Relaxed structures from a DFT study of trisilylamine adsorbed on bare monoclinic HfO2(-111)

They can include metastable forms and reference structures, such as a clean host or a free molecule. Learned potentials proposed many of the starting structures, and made any amorphous part.

A slab (H9Hf36NO72Si3), relaxed in r2SCAN+rVV10 with the first 36 atoms held:
121
Lattice="11.8704 0 0 -4.9449 11.0328 0 0 0 30" pbc="T T F"
O 7.925 3.174 5
O 2.319 6.852 5
O -3.286 10.529 5
O 10.59 0.415 5.448
O 4.985 4.093 5.448
O -0.62 7.771 5.448
O 4.385 0.5 5.553
O -1.22 4.177 5.553
O 5.045 7.855 5.553
O 8.164 0.628 5.949
Hf 9.442 2.306 5.904
O 2.559 4.306 5.949
Hf 3.837 5.984 5.904
O -3.046 7.983 5.949
Hf -1.768 9.662 5.904
O 1.771 1.988 6.135
O 8.036 5.665 6.135
O 2.431 9.343 6.135
Hf 3.791 2.556 6.16
Hf -1.815 6.234 6.16
Hf 4.451 9.911 6.16
Hf 6.25 0.095 6.445
Hf 0.579 0.316 6.425
Hf 0.645 3.773 6.445
Hf 6.844 3.994 6.425
Hf 6.91 7.45 6.445
Hf 1.239 7.671 6.425
O 5.826 2.099 6.943
O 0.221 5.776 6.943
O 6.486 9.454 6.943
O -0.571 2.208 7.154
O 5.695 5.886 7.154
O 0.089 9.564 7.154
O 8.513 3.061 7.492
O 2.908 6.738 7.492
O -2.697 10.416 7.492
O 3.736 2.897 8.132
O -1.879 6.55 8.124
O 4.393 10.238 8.134
O 6.64 0.175 8.5
O 1.028 3.847 8.505
O 7.291 7.535 8.492
O 0.229 0.268 8.734
O 6.493 3.94 8.733
O 0.892 7.622 8.726
Hf 5.487 2.027 9.031
Hf -0.11 5.703 9.044
Hf 6.141 9.377 9.033
O 4.221 0.43 9.198
O 4.873 7.786 9.219
Hf -0.297 2.242 9.305
O -1.379 4.102 9.257
Hf 5.984 5.922 9.277
Hf 0.378 9.59 9.27
O 9.628 1.667 9.546
Hf 8.537 3.531 9.501
Hf 2.928 7.197 9.513
O -1.573 9.036 9.543
Hf -2.666 10.878 9.466
O 4.05 5.348 9.571
Hf 8.373 0.075 9.744
Hf 2.768 3.783 9.746
Hf -2.837 7.436 9.728
O 1.783 1.833 10.038
O 8.024 5.51 10.049
O 2.432 9.178 10.061
O 7.223 1.921 10.287
O 1.63 5.601 10.266
O -3.993 9.274 10.271
O 4.516 2.885 10.637
O -1.092 6.63 10.593
O 5.198 10.267 10.647
O 5.998 6.41 11.286
O 0.401 10.049 11.282
O -0.289 2.548 11.353
O 8.856 3.549 11.632
O -2.401 10.912 11.581
O 3.195 7.217 11.671
O 8.043 0 11.832
O 2.406 3.653 11.835
O -3.183 7.364 11.82
Hf 1.494 1.687 12.202
Hf 7.625 1.986 12.345
Hf 7.642 5.464 12.337
Hf 2.08 9.11 12.34
Hf -3.609 9.353 12.326
Hf 1.982 5.652 12.422
O -0.007 5.08 12.49
Hf 4.481 3.192 12.603
O 6.499 3.773 12.615
Hf -1.169 6.894 12.587
O 0.86 7.44 12.65
Hf 5.137 10.59 12.62
O 0.253 0.115 12.725
O 6.352 8.827 12.819
O 5.727 1.452 12.859
Hf -1.249 3.529 12.9
Hf 5.067 7.157 12.89
Hf -0.511 10.794 12.877
O 3.954 5.198 13.134
O -1.747 8.977 13.208
O 3.291 1.615 13.257
O 9.489 1.596 13.267
O -2.377 5.368 13.279
O 3.937 9.062 13.311
O 0.528 2.627 13.804
O 6.59 6.282 13.781
O 1.003 9.931 13.776
H -0.769 6.715 14.712
H -0.625 4.223 14.809
N 1.615 5.37 14.804
H 3.797 6.93 15.037
Si 0.972 3.619 15.073
H 2.387 3.093 15.18
Si 0.472 6.52 15.517
Si 3.193 5.67 15.591
H 1.12 7.84 15.647
H 4.157 4.563 15.658
H 0.518 3.378 16.47
H -0.018 6.02 16.818
H 2.847 6.055 16.991

A slab (H9Hf36NO72Si3), relaxed in r2SCAN+rVV10 with the first 36 atoms held:
121
Lattice="11.8704 0 0 -4.9449 11.0328 0 0 0 30" pbc="T T F"
O 7.925 3.174 5
O 2.319 6.852 5
O -3.286 10.529 5
O 10.59 0.415 5.448
O 4.985 4.093 5.448
O -0.62 7.771 5.448
O 4.385 0.5 5.553
O -1.22 4.177 5.553
O 5.045 7.855 5.553
O 8.164 0.628 5.949
Hf 9.442 2.306 5.904
O 2.559 4.306 5.949
Hf 3.837 5.984 5.904
O -3.046 7.983 5.949
Hf -1.768 9.662 5.904
O 1.771 1.988 6.135
O 8.036 5.665 6.135
O 2.431 9.343 6.135
Hf 3.791 2.556 6.16
Hf -1.815 6.234 6.16
Hf 4.451 9.911 6.16
Hf 6.25 0.095 6.445
Hf 0.579 0.316 6.425
Hf 0.645 3.773 6.445
Hf 6.844 3.994 6.425
Hf 6.91 7.45 6.445
Hf 1.239 7.671 6.425
O 5.826 2.099 6.943
O 0.221 5.776 6.943
O 6.486 9.454 6.943
O -0.571 2.208 7.154
O 5.695 5.886 7.154
O 0.089 9.564 7.154
O 8.513 3.061 7.492
O 2.908 6.738 7.492
O -2.697 10.416 7.492
O 3.735 2.89 8.128
O -1.872 6.556 8.133
O 4.396 10.245 8.132
O 6.638 0.173 8.497
O 1.026 3.855 8.503
O 7.296 7.54 8.496
O 0.228 0.268 8.733
O 6.491 3.939 8.731
O 0.889 7.616 8.735
Hf 5.483 2.022 9.03
Hf -0.115 5.704 9.049
Hf 6.143 9.377 9.032
O 4.22 0.427 9.205
O -1.385 4.105 9.246
O 4.864 7.791 9.197
Hf -0.296 2.242 9.301
Hf 5.98 5.924 9.26
Hf 0.377 9.591 9.276
Hf 8.534 3.527 9.493
Hf 2.924 7.204 9.518
Hf -2.671 10.883 9.477
O 9.629 1.665 9.551
O 4.043 5.353 9.569
O -1.572 9.033 9.555
Hf 8.371 0.069 9.745
Hf 2.77 3.778 9.734
Hf -2.832 7.437 9.745
O 1.775 1.836 10.041
O 8.026 5.511 10.04
O 2.424 9.185 10.055
O 7.214 1.907 10.28
O 1.612 5.589 10.301
O -3.989 9.286 10.274
O 4.522 2.887 10.634
O -1.077 6.605 10.641
O 5.19 10.256 10.649
O 6.011 6.451 11.249
O -0.285 2.597 11.335
O 0.389 10.034 11.295
O 8.826 3.529 11.607
O 3.187 7.23 11.648
O -2.396 10.936 11.601
O 2.435 3.662 11.805
O -3.177 7.385 11.824
O 3.088 11.023 11.837
Hf 1.471 1.732 12.238
Hf 7.597 1.978 12.331
Hf 7.627 5.474 12.301
Hf -3.605 9.37 12.333
Hf 2.005 5.626 12.421
Hf 2.066 9.104 12.357
Hf 4.471 3.224 12.603
O 6.49 3.781 12.598
Hf -1.15 6.91 12.635
Hf 5.134 10.579 12.62
O 0.238 0.142 12.719
O 0.013 5.101 12.739
O 0.88 7.424 12.706
O 5.701 1.465 12.844
Hf 5.067 7.159 12.85
O 6.359 8.849 12.82
Hf -1.318 3.496 12.882
Hf -0.521 10.812 12.886
O 4.001 5.27 13.117
O 9.482 1.594 13.235
O -2.401 5.357 13.204
O -1.746 8.986 13.226
O 3.272 1.667 13.302
O 3.934 9.039 13.321
O 6.599 6.302 13.747
O 0.506 2.711 13.781
O 0.995 9.949 13.781
H 2.059 4.401 14.16
H -1.089 6.637 14.944
Si 0.787 3.92 14.97
N -1.138 3.893 15.176
H 0.732 5.352 15.481
H 10.811 1.316 15.83
Si -1.623 5.482 15.758
H 8.772 5.59 15.818
H 8.633 2.402 15.89
Si 10.089 2.569 16.142
H 1.381 3.186 16.117
H -1.071 5.718 17.113
H 10.261 2.89 17.583

A slab (H9Hf36NO72Si3), relaxed in r2SCAN+rVV10 with the first 36 atoms held:
121
Lattice="11.8704 0 0 -4.9449 11.0328 0 0 0 30" pbc="T T F"
O 7.925 3.174 5
O 2.319 6.852 5
O -3.286 10.529 5
O 10.59 0.415 5.448
O 4.985 4.093 5.448
O -0.62 7.771 5.448
O 4.385 0.5 5.553
O -1.22 4.177 5.553
O 5.045 7.855 5.553
O 8.164 0.628 5.949
Hf 9.442 2.306 5.904
O 2.559 4.306 5.949
Hf 3.837 5.984 5.904
O -3.046 7.983 5.949
Hf -1.768 9.662 5.904
O 1.771 1.988 6.135
O 8.036 5.665 6.135
O 2.431 9.343 6.135
Hf 3.791 2.556 6.16
Hf -1.815 6.234 6.16
Hf 4.451 9.911 6.16
Hf 6.25 0.095 6.445
Hf 0.579 0.316 6.425
Hf 0.645 3.773 6.445
Hf 6.844 3.994 6.425
Hf 6.91 7.45 6.445
Hf 1.239 7.671 6.425
O 5.826 2.099 6.943
O 0.221 5.776 6.943
O 6.486 9.454 6.943
O -0.571 2.208 7.154
O 5.695 5.886 7.154
O 0.089 9.564 7.154
O 8.513 3.061 7.492
O 2.908 6.738 7.492
O -2.697 10.416 7.492
O 3.743 2.904 8.122
O -1.87 6.56 8.133
O 4.396 10.259 8.131
O 6.643 0.178 8.497
O 1.024 3.862 8.503
O 7.301 7.539 8.495
O 0.225 0.271 8.738
O 6.49 3.939 8.737
O 0.89 7.623 8.729
Hf 5.494 2.021 9.034
Hf -0.123 5.708 9.041
Hf 6.143 9.385 9.031
O 4.22 0.425 9.175
O -1.39 4.106 9.243
O 4.867 7.791 9.162
Hf -0.296 2.254 9.316
Hf 5.982 5.926 9.263
Hf 0.379 9.598 9.274
Hf 8.531 3.519 9.51
Hf 2.936 7.225 9.5
Hf -2.666 10.878 9.467
O 9.641 1.669 9.576
O 4.049 5.353 9.589
O -1.565 9.029 9.561
Hf 2.774 3.774 9.717
Hf -2.832 7.441 9.743
Hf 8.368 0.081 9.754
O 1.788 1.833 10.013
O 8.028 5.51 10.041
O 2.422 9.194 10.05
O 7.22 1.913 10.291
O 1.618 5.603 10.277
O -3.986 9.287 10.269
O 4.479 2.845 10.622
O -1.068 6.595 10.649
O 5.168 10.228 10.646
O 6.015 6.498 11.246
O -0.221 2.66 11.347
O 0.403 10.088 11.285
O 8.852 3.537 11.649
O 3.221 7.245 11.619
O -2.371 10.939 11.59
O 8.019 0.005 11.845
O 2.424 3.674 11.809
O -3.182 7.396 11.81
Hf 1.505 1.711 12.179
Hf 7.642 5.477 12.276
Hf 1.997 5.67 12.331
Hf 2.081 9.133 12.347
Hf -3.6 9.363 12.328
Hf 7.62 2.002 12.385
O 6.437 3.82 12.39
O 0.24 0.124 12.587
Hf 4.467 3.241 12.581
Hf -1.138 6.93 12.637
O 0.889 7.452 12.643
Hf 5.137 10.582 12.616
O 5.712 1.506 12.898
Hf -1.282 3.526 12.948
O 0.1 5.098 12.875
Hf 5.075 7.168 12.863
O 6.381 8.837 12.886
Hf -0.504 10.836 12.884
O -2.365 5.405 13.137
O 9.562 1.538 13.154
O 3.866 5.271 13.204
O -1.728 8.982 13.211
O 3.283 1.678 13.278
O 3.934 9.034 13.319
O 6.572 6.239 13.742
O 1.003 9.956 13.776
O 0.499 2.482 13.856
H 7.744 2.967 14.436
N 10.216 3.675 15.104
H -1.095 6.341 15.129
H 1.543 0.587 15.171
Si 0.428 1.58 15.236
H 11.05 0.776 15.326
Si 8.74 3.01 15.605
H 0.56 4.864 15.938
Si -0.915 5.02 15.862
H 8.786 1.6 16.059
H 0.623 2.38 16.462
H 8.019 3.834 16.607
H -1.454 5.257 17.226

A slab (H9Hf36NO72Si3), relaxed in r2SCAN+rVV10 with the first 36 atoms held:
121
Lattice="11.8704 0 0 -4.9449 11.0328 0 0 0 30" pbc="T T F"
O 7.925 3.174 5
O 2.319 6.852 5
O -3.286 10.529 5
O 10.59 0.415 5.448
O 4.985 4.093 5.448
O -0.62 7.771 5.448
O 4.385 0.5 5.553
O -1.22 4.177 5.553
O 5.045 7.855 5.553
O 8.164 0.628 5.949
Hf 9.442 2.306 5.904
O 2.559 4.306 5.949
Hf 3.837 5.984 5.904
O -3.046 7.983 5.949
Hf -1.768 9.662 5.904
O 1.771 1.988 6.135
O 8.036 5.665 6.135
O 2.431 9.343 6.135
Hf 3.791 2.556 6.16
Hf -1.815 6.234 6.16
Hf 4.451 9.911 6.16
Hf 6.25 0.095 6.445
Hf 0.579 0.316 6.425
Hf 0.645 3.773 6.445
Hf 6.844 3.994 6.425
Hf 6.91 7.45 6.445
Hf 1.239 7.671 6.425
O 5.826 2.099 6.943
O 0.221 5.776 6.943
O 6.486 9.454 6.943
O -0.571 2.208 7.154
O 5.695 5.886 7.154
O 0.089 9.564 7.154
O 8.513 3.061 7.492
O 2.908 6.738 7.492
O -2.697 10.416 7.492
O 3.735 2.884 8.132
O -1.871 6.581 8.135
O 4.397 10.263 8.121
O 6.636 0.187 8.497
O 1.033 3.849 8.5
O 7.299 7.522 8.494
O 0.229 0.273 8.728
O 6.492 3.942 8.73
O 0.891 7.623 8.739
Hf 5.482 2.014 9.033
Hf -0.125 5.712 9.028
Hf 6.161 9.38 9.047
O 4.211 0.425 9.213
O -1.39 4.109 9.193
O 4.878 7.784 9.19
Hf -0.295 2.24 9.271
Hf 5.986 5.923 9.269
Hf 0.384 9.605 9.288
Hf 8.531 3.55 9.482
Hf 2.939 7.22 9.495
Hf -2.679 10.837 9.5
O 9.645 1.688 9.584
O 4.036 5.346 9.56
O -1.547 9.018 9.581
Hf 8.384 0.079 9.737
Hf 2.776 3.773 9.727
Hf -2.855 7.456 9.772
O 8.03 5.524 10.049
O 2.438 9.198 10.041
O 1.773 1.81 10.055
O 7.22 1.931 10.283
O 1.613 5.595 10.277
O -3.976 9.273 10.25
O 4.517 2.887 10.644
O 5.15 10.24 10.612
O -1.092 6.548 10.651
O -0.233 2.747 11.303
O 5.991 6.379 11.274
O 0.44 10.105 11.288
O 8.851 3.579 11.595
O 3.233 7.229 11.605
O -2.367 10.923 11.667
O 8.063 0.029 11.849
O 2.419 3.668 11.813
O -3.183 7.378 11.869
Hf 1.503 1.696 12.188
Hf 7.602 2.018 12.33
Hf 7.661 5.501 12.344
Hf 2.014 5.665 12.329
Hf 2.091 9.126 12.326
O 0.177 0.179 12.443
Hf -3.574 9.368 12.521
Hf 4.47 3.247 12.609
O 6.497 3.808 12.606
Hf -1.106 6.892 12.608
O 0.911 7.439 12.623
Hf 5.127 10.583 12.608
O 6.31 8.834 12.681
Hf -1.282 3.499 12.798
O 5.707 1.502 12.887
O 0.12 5.097 12.908
Hf 5.066 7.178 12.852
Hf -0.476 10.822 12.928
O -1.535 8.887 13.077
O 9.482 1.701 13.242
O 3.879 5.264 13.207
O 3.248 1.726 13.314
O -2.33 5.331 13.3
O 3.924 9.023 13.308
O 0.381 2.552 13.849
O 6.593 6.314 13.766
O 1.073 9.961 13.774
N -3.652 9.613 14.661
H 5.78 10.691 14.705
H -1.225 10.668 15.019
H 2.076 4.037 15.104
Si 0.977 3.049 15.299
Si 6.704 9.725 15.428
H 5.932 8.461 15.512
Si -2.205 9.648 15.565
H -1.464 8.371 15.707
H -0.13 3.718 16.034
H 1.481 1.897 16.083
H 6.785 10.327 16.784
H -2.46 10.175 16.934
